Relaxed structures: Zn0.125Cd0.875Te/Hg0.3125Mg0.6875S0.125Te0.875 on Zn0.25Cd0.75Te(001)

Each layer is strained to the substrate's lattice, and an alloy is one quasirandom cell.

Bulk Hg0.3125Mg0.6875S0.125Te0.875, strained in its (001) plane (5 Hg, 11 Mg, 2 S and 14 Te atoms), relaxed in r2SCAN+rVV10:
32
Lattice="9.0764 0 0 0 9.0764 0 0 0 12.65" pbc="T T T"
Mg 4.563 4.539 0.735
Mg 4.546 0 0.762
Mg 0.01 4.54 0.774
Hg 9.042 9.01 0.786
Te 2.304 4.568 2.349
Te 6.804 4.639 2.41
Te 2.304 9.046 2.384
Te 6.747 8.981 2.438
Hg 2.198 2.276 3.962
Hg 6.787 2.263 3.96
Hg 2.324 6.799 4.076
Mg 6.586 6.818 4.211
Te 4.488 2.315 5.609
S 4.532 6.809 5.601
Te 9.044 6.851 5.634
Te 9.061 2.215 5.666
Mg 4.504 4.775 6.989
Hg 4.545 9.007 7.084
Mg 0.015 4.543 7.151
Mg 0.257 9.05 7.311
Te 6.749 4.539 8.636
Te 2.311 4.55 8.689
Te 6.871 9.048 8.695
S 2.297 9.06 8.698
Mg 2.301 2.067 10.076
Mg 2.291 7.003 10.075
Mg 6.797 2.27 10.252
Mg 6.782 6.779 10.261
Te 0.047 6.755 11.739
Te 4.502 2.248 11.802
Te 0.051 2.262 11.785
Te 4.485 6.828 11.799

A superlattice of the two layers (20 Cd, 9 Hg, 15 Mg, 3 S, 45 Te and 4 Zn atoms), relaxed in r2SCAN:
96
Lattice="9.0764 0 0 0 9.0764 0 0 0 38.6166" pbc="T T T"
Cd 4.583 4.706 0.741
Cd 4.585 8.933 0.743
Zn 9.041 0.012 0.894
Cd 9.042 4.55 0.891
Te 2.208 9.053 2.309
Te 6.873 0.08 2.447
Te 2.317 4.58 2.412
Te 6.765 4.463 2.541
Cd 2.301 2.248 3.989
Zn 6.789 2.248 4.021
Cd 2.252 6.848 4.063
Cd 6.82 6.836 4.071
Te 8.988 2.271 5.546
Te 4.64 2.257 5.598
Te 0.003 6.806 5.732
Te 4.532 6.813 5.716
Cd 4.554 0.032 7.335
Cd 9.063 0.059 7.302
Cd 4.556 4.501 7.341
Cd 9.065 4.479 7.314
Te 2.259 0.01 8.974
Te 6.82 0.003 9
Te 2.255 4.526 9.005
Te 6.828 4.531 9.031
Cd 6.838 2.25 10.685
Cd 2.236 2.251 10.67
Cd 2.234 6.824 10.676
Cd 6.836 6.822 10.685
Te 4.534 2.254 12.291
Te 4.541 6.803 12.323
Te 0.002 2.162 12.395
Te 9.066 6.919 12.423
Cd 9.061 4.526 13.945
Cd 4.555 0.01 13.985
Zn 9.059 0.021 13.97
Cd 4.564 4.507 13.96
Te 2.158 0.011 15.501
Te 6.914 0.101 15.567
Te 2.269 4.521 15.582
Te 6.817 4.422 15.652
Cd 6.816 6.827 17.143
Cd 2.224 2.243 17.238
Zn 6.843 2.239 17.169
Cd 2.248 6.83 17.18
Te 4.661 2.255 18.715
Te 8.942 2.281 18.816
Te 9.057 6.73 18.839
Te 4.545 6.808 18.815
Mg 4.596 0.022 20.358
Mg 4.617 4.503 20.377
Mg 9.003 4.518 20.509
Hg 9.023 9.031 20.463
Te 2.31 4.536 21.942
Te 2.335 9.068 21.979
Te 6.762 4.629 22.145
Te 6.724 8.976 22.118
Hg 2.212 2.272 23.613
Hg 6.77 2.234 23.673
Hg 2.332 6.795 23.653
Mg 6.574 6.828 23.9
Te 0.001 2.222 25.328
Te 4.468 2.312 25.303
S 4.511 6.803 25.256
Te 9.065 6.858 25.257
Mg 4.491 4.787 26.662
Mg 0.026 4.567 26.798
Hg 4.55 8.992 26.768
Mg 0.258 9.044 26.953
Te 6.755 4.549 28.277
Te 2.303 4.557 28.349
Te 6.88 9.04 28.366
S 2.281 9.054 28.356
Mg 2.293 2.064 29.713
Mg 2.286 7.005 29.735
Mg 6.78 2.285 29.902
Mg 6.784 6.764 29.939
Te 0.048 2.275 31.417
Te 4.482 2.262 31.449
Te 0.056 6.749 31.391
Te 4.476 6.818 31.453
Mg 4.554 0.005 33.043
Mg 0.035 4.537 33.078
Mg 4.5 4.539 33.065
Hg 9.064 9.023 33.069
Te 6.801 4.647 34.649
Te 2.272 4.583 34.724
Te 6.756 8.988 34.702
Te 2.316 9.051 34.686
Hg 6.813 2.291 36.205
Hg 2.226 2.257 36.32
Mg 6.606 6.804 36.442
Hg 2.325 6.846 36.453
Te 4.555 2.283 37.896
S 4.596 6.814 37.872
Te 9.033 2.18 37.971
Te 8.988 6.921 37.971
